Relaxed structures from a DFT study of interstitial Mg at the threading mixed (a+c) dislocation in GaN (P63mc)

They can include metastable forms and reference structures, such as a clean host or a free molecule. Learned potentials proposed many of the starting structures, and made any amorphous part.

The defect in the dipole's cell (Ga336MgN336, charge +2), relaxed in r2SCAN:
673
Lattice="19.2073 -19.3712 2.4399 18.9034 19.3712 -3.2153 0 0 10.3674" pbc="T T T"
N 21.709 9.222 -1.783
N 16.974 11.976 -1.844
N 20.179 11.982 -1.753
N 23.339 12.007 -1.802
N 15.518 14.815 -1.769
N 18.749 14.759 -1.643
N 21.931 14.767 -1.634
Ga 28.024 7.494 -1.543
Ga 13.701 10.102 -1.511
Ga 15.301 7.261 -1.365
Ga 26.442 10.19 -1.394
N 20.64 17.536 -1.423
N 17.476 17.56 -1.426
Ga 16.906 10.097 -1.256
Ga 15.375 12.916 -1.271
Ga 26.571 4.789 -1.159
Ga 24.891 7.459 -1.223
Ga 23.293 10.175 -1.19
Ga 24.939 12.931 -1.196
Ga 18.546 7.342 -1.136
Ga 21.746 7.399 -1.093
Ga 20.117 10.132 -1.145
Ga 18.592 12.889 -1.111
Ga 21.781 12.913 -1.089
Ga 23.482 4.675 -0.953
Ga 17.194 15.687 -0.972
Ga 20.323 4.615 -0.917
Ga 20.378 15.672 -0.928
Ga 25.423 1.976 -0.706
Ga 19.104 18.449 -0.7
Ga 35.333 0.964 -0.616
Ga 32.09 1.172 -0.609
Ga 19.137 1.822 -0.626
Ga 22.287 1.879 -0.639
Ga 27.225 -0.75 -0.417
N 32.59 4.81 -0.434
Ga 24.186 -0.869 -0.326
N 7.077 4.635 -0.269
Ga 12.853 0.532 -0.126
Ga 34.147 3.75 -0.14
N 10.356 4.564 -0.098
Ga 9.884 0.839 0.034
Ga 6.733 0.912 0.043
N 8.86 7.381 -0.041
Ga 26.238 -3.636 0.056
Ga 3.569 0.921 0.056
N 10.525 10.178 0.139
N 31.428 -4.498 0.243
N 29.509 4.836 0.2
N 12.121 7.303 0.244
Ga 16.801 -3.797 0.309
Mg 29.447 0.307 0.325
Ga 5.44 3.692 0.271
Ga 8.653 3.656 0.342
Ga 28.005 -6.46 0.411
N 13.729 4.389 0.419
N 27.962 7.498 0.396
Ga 7.204 6.456 0.47
N 13.73 10.145 0.458
N 26.396 10.202 0.55
Ga 29.599 -4.049 0.567
Ga 11.93 3.56 0.568
Ga 31.167 4.159 0.557
N 15.332 7.263 0.607
N 12.209 -4.759 0.711
Ga 10.426 6.394 0.661
N 24.881 7.431 0.722
N 16.919 10.11 0.708
N 15.38 12.947 0.69
Ga 15.404 -6.578 0.82
Ga 31.344 -6.449 0.829
N 26.582 4.699 0.783
Ga 29.588 6.648 0.836
N 18.564 7.325 0.826
N 20.112 10.136 0.811
N 23.272 10.177 0.759
N 18.575 12.913 0.847
N 24.891 12.959 0.752
N 17.127 4.494 0.929
N 21.752 7.381 0.86
Ga 12.086 9.172 0.902
N 21.748 12.934 0.864
N 33.531 -1.669 1.018
N 20.357 4.58 1.042
N 23.511 4.633 0.998
Ga 13.677 6.267 1.037
Ga 28.01 9.305 1.031
N 17.136 15.717 0.986
N 20.325 15.705 1.027
Ga 13.72 12.006 1.128
N 7.549 -7.366 1.217
Ga 13.852 -4.051 1.172
N 30.473 -1.2 1.249
N 28.725 1.991 1.17
Ga 15.29 9.145 1.213
Ga 12.281 -6.569 1.316
N 9.228 -4.653 1.253
Ga 33.223 -3.544 1.339
N 35.349 1.012 1.342
N 19.174 1.777 1.333
N 22.338 1.838 1.318
N 25.505 1.89 1.257
Ga 26.491 6.558 1.284
Ga 24.873 9.267 1.322
N 19.04 18.49 1.253
N 32.156 1.262 1.359
N 16.015 1.632 1.35
Ga 28.175 3.848 1.36
Ga 16.956 6.385 1.411
Ga 18.517 9.19 1.412
Ga 21.716 9.231 1.449
Ga 16.951 11.962 1.375
Ga 23.342 12.002 1.433
Ga 15.473 14.773 1.447
Ga 10.692 -9.215 1.472
N 6.163 -4.595 1.487
Ga 20.186 6.45 1.546
Ga 23.361 6.494 1.504
Ga 20.166 11.975 1.475
N 11.205 -1.979 1.557
N 24.273 -0.916 1.628
N 27.468 -0.828 1.564
Ga 15.594 3.503 1.582
Ga 18.718 14.737 1.581
Ga 21.91 14.75 1.596
N 8.061 -1.842 1.679
N 14.77 -1.368 1.699
N 17.914 -1.06 1.719
N 21.098 -0.964 1.661
Ga 18.804 3.648 1.742
Ga 25.115 3.754 1.664
Ga 9.165 -6.489 1.762
Ga 10.834 -3.816 1.838
N 4.9 -1.825 1.76
Ga 35.176 -0.871 1.768
N 12.837 0.567 1.803
Ga 21.986 3.704 1.76
N 34.112 3.827 1.798
Ga 17.438 17.525 1.8
Ga 20.609 17.512 1.804
Ga 32.109 -0.625 1.913
N 19.888 -3.75 2.019
N 23.052 -3.708 1.951
N 26.28 -3.672 2.014
N 3.592 0.946 2.011
N 6.757 0.944 1.997
N 9.899 0.885 1.985
Ga 23.965 0.962 2.038
Ga 27.141 1.068 2.007
N 23.063 -14.729 2.13
Ga 7.77 -3.699 2.125
Ga 17.671 0.827 2.101
Ga 20.806 0.911 2.074
Ga 33.845 1.971 2.128
N 19.89 -14.726 2.192
N 21.63 -6.487 2.194
N 24.826 -6.457 2.196
N 16.781 -3.882 2.246
Ga 14.658 0.573 2.247
Ga 30.574 2.011 2.244
N 5.465 3.721 2.229
N 21.625 -11.983 2.274
N 24.822 -11.979 2.265
N 23.27 -9.226 2.273
N 26.482 -9.222 2.346
Ga 4.637 -3.684 2.253
N 8.684 3.698 2.304
N 16.762 -14.679 2.378
N 18.466 -11.976 2.424
N 20.093 -9.249 2.358
N 18.481 -6.537 2.366
N 28.046 -6.46 2.372
N 29.55 -3.783 2.414
Ga 19.562 -1.884 2.437
Ga 29.077 -1.864 2.381
Ga 22.728 -1.836 2.383
Ga 25.912 -1.775 2.363
Ga 12.884 -1.403 2.403
Ga 9.71 -1.001 2.383
N 31.037 3.863 2.417
N 7.229 6.484 2.43
Ga 19.608 -18.452 2.531
Ga 16.398 -2.036 2.527
Ga 3.357 -0.92 2.494
Ga 6.526 -0.927 2.452
N 11.963 3.594 2.528
N 16.942 -9.251 2.605
N 10.461 6.423 2.627
Ga 21.47 -15.686 2.728
N 15.341 -11.925 2.726
Ga 21.499 -4.621 2.693
Ga 24.672 -4.579 2.685
Ga 11.567 1.693 2.719
Ga 2.047 1.847 2.739
Ga 8.387 1.815 2.731
Ga 5.214 1.851 2.717
Ga 18.331 -15.68 2.837
N 15.346 -6.556 2.758
N 31.359 -6.36 2.782
Ga 32.694 4.705 2.828
N 29.532 6.584 2.772
Ga 20.057 -12.922 2.94
Ga 23.216 -12.915 2.861
Ga 21.693 -10.157 2.943
Ga 24.864 -10.144 2.931
Ga 23.236 -7.374 2.858
Ga 26.421 -7.37 2.943
Ga 18.396 -4.682 2.853
Ga 27.871 -4.601 2.915
N 12.115 9.184 2.874
N 13.79 -9.232 2.989
Ga 20.09 -7.412 2.95
N 13.733 -3.775 2.991
Ga 7.097 4.608 2.953
N 13.733 6.286 3.014
N 27.964 9.272 2.971
Ga 18.55 -10.166 3.11
Ga 28.078 -10.14 3.068
Ga 10.359 4.52 3.115
N 13.723 12.045 3.097
Ga 16.931 -12.894 3.162
N 12.201 -11.883 3.165
Ga 16.973 -7.434 3.224
Ga 29.677 -7.323 3.204
N 26.44 6.507 3.224
Ga 8.847 7.365 3.176
N 15.312 9.156 3.183
N 12.217 -6.519 3.255
Ga 15.323 -4.716 3.318
N 33.11 -3.56 3.265
N 28.086 3.75 3.298
N 24.847 9.247 3.267
N 16.962 11.982 3.34
Ga 15.418 -10.129 3.427
N 10.635 -9.193 3.413
Ga 31.366 -4.493 3.445
N 16.979 6.371 3.376
N 18.527 9.189 3.372
N 21.709 9.22 3.401
Ga 10.487 10.17 3.352
N 20.174 11.984 3.431
N 23.338 12.004 3.382
N 15.483 14.823 3.413
N 15.536 3.513 3.522
Ga 29.635 4.827 3.473
N 20.177 6.426 3.501
N 23.33 6.458 3.453
Ga 12.078 7.277 3.454
N 18.735 14.762 3.541
N 21.926 14.766 3.549
Ga 13.839 -12.77 3.558
N 25.054 3.696 3.605
Ga 28.02 7.49 3.643
Ga 13.843 -7.433 3.652
N 9.104 -6.453 3.704
N 35.099 -0.828 3.718
N 18.764 3.617 3.699
N 21.939 3.659 3.713
Ga 13.755 4.401 3.651
Ga 13.683 10.132 3.662
Ga 12.266 -10.086 3.84
N 10.738 -3.734 3.772
N 32.068 -0.571 3.835
Ga 15.296 7.27 3.816
Ga 26.442 10.187 3.79
N 20.632 17.535 3.76
N 17.454 17.56 3.756
N 27.074 1.006 3.939
Ga 16.9 10.102 3.925
Ga 15.354 12.924 3.901
Ga 12.354 -4.718 3.957
N 17.622 0.785 4.05
N 20.75 0.86 4.026
N 23.899 0.905 3.99
N 30.321 1.435 4.017
Ga 26.594 4.743 4.016
Ga 18.545 7.343 4.047
Ga 24.898 7.445 3.959
Ga 20.116 10.132 4.037
Ga 23.295 10.17 3.993
Ga 24.938 12.929 3.987
Ga 10.71 -7.4 4.106
N 7.701 -3.652 4.071
N 33.836 2.078 4.077
Ga 17.078 4.545 4.141
Ga 21.748 7.396 4.09
Ga 18.584 12.891 4.07
Ga 21.779 12.911 4.094
N 4.578 -3.645 4.203
Ga 33.459 -1.749 4.242
N 14.619 0.544 4.18
Ga 23.49 4.666 4.231
Ga 17.169 15.688 4.205
N 22.665 -1.891 4.335
N 25.822 -1.842 4.312
N 28.957 -1.734 4.291
N 12.829 -1.331 4.338
N 9.649 -0.949 4.342
Ga 20.324 4.615 4.266
Ga 20.37 15.672 4.254
N 19.508 -1.941 4.391
N 3.296 -0.879 4.447
N 6.463 -0.88 4.407
Ga 28.57 2.112 4.407
N 19.626 -18.423 4.487
Ga 7.574 -7.368 4.458
Ga 9.256 -4.681 4.497
N 16.394 -2.116 4.477
Ga 22.287 1.875 4.545
Ga 25.427 1.944 4.478
Ga 19.093 18.449 4.48
N 21.45 -4.664 4.645
N 24.646 -4.616 4.644
Ga 35.349 0.969 4.565
Ga 15.987 1.706 4.573
Ga 19.136 1.822 4.557
N 21.485 -15.661 4.682
Ga 6.155 -4.612 4.723
Ga 30.293 -0.473 4.657
Ga 32.257 1.219 4.654
N 11.503 1.779 4.677
N 1.994 1.887 4.691
N 5.167 1.891 4.671
N 8.346 1.865 4.687
N 18.329 -15.649 4.786
N 23.227 -12.893 4.815
N 23.224 -7.387 4.812
N 18.32 -4.741 4.798
N 27.897 -4.561 4.848
Ga 11.151 -2.069 4.791
Ga 27.322 -0.777 4.806
N 32.565 4.784 4.757
N 20.048 -12.905 4.889
N 21.682 -10.153 4.893
N 24.879 -10.127 4.888
N 20.049 -7.432 4.897
N 26.448 -7.351 4.905
Ga 8.029 -1.878 4.906
Ga 14.739 -1.287 4.936
Ga 17.884 -0.998 4.941
Ga 21.053 -0.925 4.886
Ga 24.205 -0.878 4.851
N 7.078 4.638 4.915
N 28.107 -10.122 5.033
Ga 4.87 -1.849 4.989
N 16.896 -12.877 5.105
N 18.514 -10.168 5.055
Ga 12.853 0.532 5.058
Ga 34.161 3.778 5.064
N 10.355 4.567 5.086
N 8.861 7.391 5.144
Ga 18.098 -17.51 5.249
N 16.904 -7.469 5.167
N 29.71 -7.302 5.174
Ga 23.006 -3.676 5.18
Ga 26.197 -3.627 5.241
Ga 9.884 0.839 5.217
Ga 3.569 0.92 5.24
Ga 6.733 0.913 5.227
N 15.207 -4.808 5.255
Ga 19.864 -3.711 5.252
N 10.527 10.203 5.325
Ga 19.946 -14.758 5.427
Ga 23.101 -14.754 5.36
N 15.357 -10.157 5.368
Ga 21.623 -6.464 5.427
Ga 24.797 -6.434 5.421
N 31.298 -4.413 5.391
N 29.52 4.857 5.393
N 12.119 7.308 5.427
N 13.754 -12.839 5.497
Ga 21.655 -11.994 5.507
Ga 24.833 -11.986 5.493
Ga 23.273 -9.219 5.502
Ga 16.798 -3.798 5.494
Ga 29.47 -3.551 5.486
Ga 5.441 3.693 5.455
Ga 8.653 3.658 5.525
Ga 16.842 -14.722 5.612
Ga 20.117 -9.242 5.594
Ga 26.47 -9.207 5.572
N 13.769 -7.469 5.591
Ga 18.498 -6.51 5.608
Ga 28.016 -6.396 5.609
N 13.727 4.391 5.602
N 27.961 7.506 5.58
N 13.731 10.143 5.635
Ga 18.518 -11.993 5.662
Ga 7.206 6.461 5.653
N 26.395 10.205 5.733
N 12.203 -10.119 5.778
Ga 16.986 -9.263 5.848
Ga 11.929 3.561 5.752
Ga 31.159 4.145 5.827
Ga 10.426 6.398 5.844
N 15.33 7.263 5.788
N 12.208 -4.761 5.894
N 24.872 7.442 5.903
N 16.92 10.107 5.891
N 23.269 10.181 5.942
N 15.392 12.942 5.871
N 24.891 12.96 5.935
Ga 15.4 -11.965 5.97
N 10.645 -7.42 6.045
Ga 15.402 -6.58 6.004
Ga 31.282 -6.321 5.961
N 26.56 4.729 5.952
Ga 29.593 6.666 6.026
N 18.562 7.324 6.009
N 21.747 7.384 6.043
N 20.111 10.136 5.994
N 18.579 12.912 6.03
N 21.749 12.935 6.047
N 17.125 4.495 6.111
Ga 12.084 9.178 6.083
Ga 13.847 -9.255 6.232
N 33.468 -1.688 6.2
N 20.352 4.582 6.225
N 23.499 4.643 6.18
Ga 13.675 6.268 6.22
Ga 28.01 9.31 6.216
N 17.161 15.719 6.167
N 20.334 15.707 6.21
N 28.629 2.065 6.347
Ga 13.743 11.986 6.297
Ga 12.271 -11.906 6.407
N 7.549 -7.369 6.4
N 9.227 -4.655 6.436
Ga 13.851 -4.053 6.356
N 25.459 1.919 6.43
Ga 15.293 9.141 6.394
N 19.056 18.493 6.433
Ga 12.279 -6.571 6.499
Ga 33.121 -3.57 6.456
N 35.358 1.019 6.523
N 16.012 1.632 6.533
N 19.166 1.778 6.516
N 22.321 1.843 6.501
Ga 28.163 3.901 6.521
Ga 26.483 6.573 6.462
Ga 24.87 9.274 6.505
N 30.278 -0.423 6.559
N 32.271 1.307 6.572
Ga 16.955 6.384 6.594
Ga 18.518 9.188 6.595
Ga 21.715 9.233 6.632
Ga 16.96 11.955 6.558
Ga 23.342 12.004 6.616
Ga 15.526 14.759 6.629
Ga 10.691 -9.218 6.656
N 6.161 -4.596 6.671
N 11.204 -1.98 6.741
N 27.276 -0.759 6.732
Ga 20.184 6.45 6.729
Ga 23.356 6.501 6.687
Ga 20.169 11.974 6.658
N 21.077 -0.963 6.843
N 24.218 -0.907 6.806
Ga 15.593 3.503 6.766
Ga 25.106 3.775 6.842
Ga 18.734 14.734 6.763
Ga 21.915 14.75 6.779
Ga 9.164 -6.49 6.945
N 4.897 -1.826 6.943
N 8.06 -1.843 6.862
N 14.767 -1.369 6.882
N 17.906 -1.06 6.902
Ga 35.149 -0.865 6.926
Ga 18.801 3.648 6.924
Ga 21.979 3.708 6.943
Ga 10.833 -3.817 7.021
Ga 32.083 -0.615 7.036
N 12.835 0.566 6.987
N 34.136 3.849 6.999
Ga 17.47 17.526 6.983
Ga 20.619 17.513 6.988
N 23.037 -3.707 7.138
Ga 27.105 1.108 7.139
N 18.043 -17.462 7.201
N 19.881 -3.751 7.204
N 26.23 -3.649 7.2
N 3.592 0.945 7.194
N 6.757 0.943 7.181
N 9.899 0.884 7.168
Ga 23.946 0.97 7.217
Ga 30.382 1.55 7.234
N 23.065 -14.726 7.314
Ga 7.769 -3.7 7.309
Ga 17.666 0.827 7.284
Ga 20.795 0.912 7.257
Ga 33.867 2 7.349
N 19.892 -14.724 7.376
N 21.63 -6.488 7.378
N 24.825 -6.451 7.379
N 16.778 -3.883 7.431
Ga 4.635 -3.685 7.436
N 29.401 -3.356 7.384
Ga 28.95 -1.461 7.428
Ga 14.656 0.572 7.431
N 5.465 3.72 7.412
N 21.627 -11.982 7.457
N 24.827 -11.969 7.45
N 20.094 -9.249 7.541
N 23.273 -9.224 7.457
N 26.494 -9.191 7.533
Ga 25.839 -1.771 7.53
N 8.684 3.697 7.488
N 16.767 -14.666 7.557
N 18.468 -11.973 7.606
N 18.48 -6.539 7.55
N 28.076 -6.362 7.574
Ga 19.551 -1.885 7.62
Ga 22.699 -1.836 7.564
Ga 12.882 -1.404 7.586
Ga 9.709 -1.002 7.566
Ga 6.524 -0.927 7.635
N 31.046 3.819 7.629
N 7.229 6.483 7.613
Ga 19.613 -18.454 7.716
Ga 16.393 -2.037 7.711
Ga 3.353 -0.921 7.677
N 11.963 3.592 7.711
N 16.94 -9.254 7.789
N 10.462 6.42 7.81
Ga 21.472 -15.685 7.912
N 15.334 -11.932 7.911
N 15.345 -6.556 7.942
Ga 21.493 -4.624 7.877
Ga 24.667 -4.577 7.87
Ga 11.566 1.692 7.902
Ga 2.047 1.846 7.922
Ga 5.213 1.85 7.901
Ga 8.386 1.814 7.914
Ga 18.332 -15.677 8.02
Ga 23.219 -12.91 8.044
Ga 23.239 -7.372 8.04
N 31.371 -6.334 7.951
Ga 18.392 -4.684 8.037
Ga 27.956 -4.433 8.011
Ga 32.672 4.702 7.999
N 29.538 6.604 7.958
Ga 20.059 -12.92 8.123
Ga 21.696 -10.155 8.126
Ga 24.873 -10.129 8.111
Ga 20.09 -7.412 8.133
Ga 26.446 -7.32 8.109
Ga 7.097 4.606 8.137
N 12.123 9.176 8.056
Ga 28.082 -10.126 8.249
N 13.79 -9.23 8.172
N 13.732 -3.776 8.175
N 13.736 6.282 8.197
N 27.964 9.279 8.155
Ga 16.934 -12.887 8.346
N 12.202 -11.876 8.345
Ga 18.551 -10.164 8.294
Ga 10.359 4.518 8.298
N 13.767 12.005 8.269
Ga 16.971 -7.436 8.408
Ga 29.681 -7.29 8.376
N 12.218 -6.519 8.439
N 33.186 -3.566 8.434
N 28.058 3.873 8.449
N 26.429 6.537 8.405
Ga 8.847 7.359 8.36
N 15.324 9.142 8.365
Ga 15.322 -4.717 8.502
N 24.844 9.258 8.451
Ga 10.491 10.148 8.537
Ga 15.415 -10.133 8.611
N 10.635 -9.191 8.597
Ga 29.688 4.825 8.612
N 16.982 6.366 8.559
N 23.327 6.467 8.637
Ga 12.08 7.269 8.638
N 18.531 9.186 8.556
Ga 13.829 -12.781 8.742
Ga 31.579 -4.577 8.7
N 15.538 3.511 8.707
N 20.177 6.426 8.685
Ga 13.844 -7.432 8.836
N 25.048 3.723 8.79
Ga 13.757 4.398 8.836
N 9.104 -6.452 8.888
N 35.146 -0.821 8.879
N 18.765 3.616 8.883
N 21.937 3.662 8.897
Ga 12.268 -10.082 9.024
N 10.738 -3.734 8.956
N 32.08 -0.718 8.976
Ga 12.354 -4.718 9.141
N 27.07 1.095 9.121
N 17.623 0.785 9.234
N 20.752 0.861 9.211
N 23.904 0.916 9.177
N 30.3 1.567 9.182
Ga 10.71 -7.398 9.29
N 7.702 -3.651 9.254
N 28.926 -1.222 9.296
N 33.771 2.015 9.297
Ga 17.08 4.543 9.326
N 4.581 -3.644 9.386
Ga 33.576 -1.759 9.421
N 14.619 0.544 9.364
Ga 28.558 2.296 9.417
N 22.66 -1.889 9.521
N 25.792 -1.851 9.498
N 12.83 -1.331 9.522
N 9.65 -0.949 9.525
Ga 7.574 -7.365 9.643
N 19.508 -1.94 9.576
N 3.302 -0.878 9.63
N 6.465 -0.88 9.59
N 19.629 -18.424 9.67
Ga 9.257 -4.68 9.681
N 16.395 -2.115 9.661
N 21.46 -4.662 9.83
N 24.676 -4.615 9.835
Ga 30.642 -1.64 9.775
Ga 15.988 1.706 9.757
N 21.488 -15.662 9.865
Ga 6.157 -4.611 9.907
N 11.504 1.778 9.86
N 1.991 1.887 9.876
N 5.166 1.89 9.855
N 8.346 1.864 9.87
N 18.334 -15.648 9.969
N 23.228 -12.894 9.998
N 23.227 -7.386 9.995
N 18.325 -4.74 9.982
N 27.991 -4.549 10.017
Ga 11.152 -2.07 9.975
N 20.051 -12.904 10.073
N 21.684 -10.152 10.077
N 24.878 -10.129 10.069
N 20.052 -7.43 10.081
N 26.445 -7.358 10.074
Ga 8.03 -1.878 10.09
Ga 14.739 -1.287 10.121
Ga 17.884 -0.997 10.125
Ga 21.05 -0.923 10.072
N 18.518 -10.164 10.239
N 28.109 -10.125 10.215
Ga 4.874 -1.849 10.172
N 16.905 -12.867 10.289
Ga 18.1 -17.511 10.432
N 16.907 -7.466 10.35
N 29.732 -7.311 10.356
N 15.209 -4.806 10.439
Ga 19.869 -3.71 10.435
Ga 23.02 -3.675 10.362
Ga 23.102 -14.755 10.543
Ga 19.95 -14.757 10.61
N 15.361 -10.151 10.551
Ga 21.626 -6.463 10.61
Ga 24.799 -6.436 10.607
N 13.763 -12.826 10.679
Ga 21.657 -11.993 10.69
Ga 24.833 -11.988 10.675
Ga 23.273 -9.22 10.686
Ga 16.856 -14.708 10.802
Ga 18.524 -11.988 10.847
Ga 20.12 -9.24 10.778
Ga 26.466 -9.219 10.753
N 13.771 -7.466 10.775
Ga 18.501 -6.508 10.791
N 12.207 -10.11 10.962
Ga 16.989 -9.26 11.031
Ga 15.404 -11.96 11.152
N 10.646 -7.417 11.229
Ga 13.85 -9.251 11.416
Ga 12.28 -11.898 11.589
N 18.03 -17.465 12.386
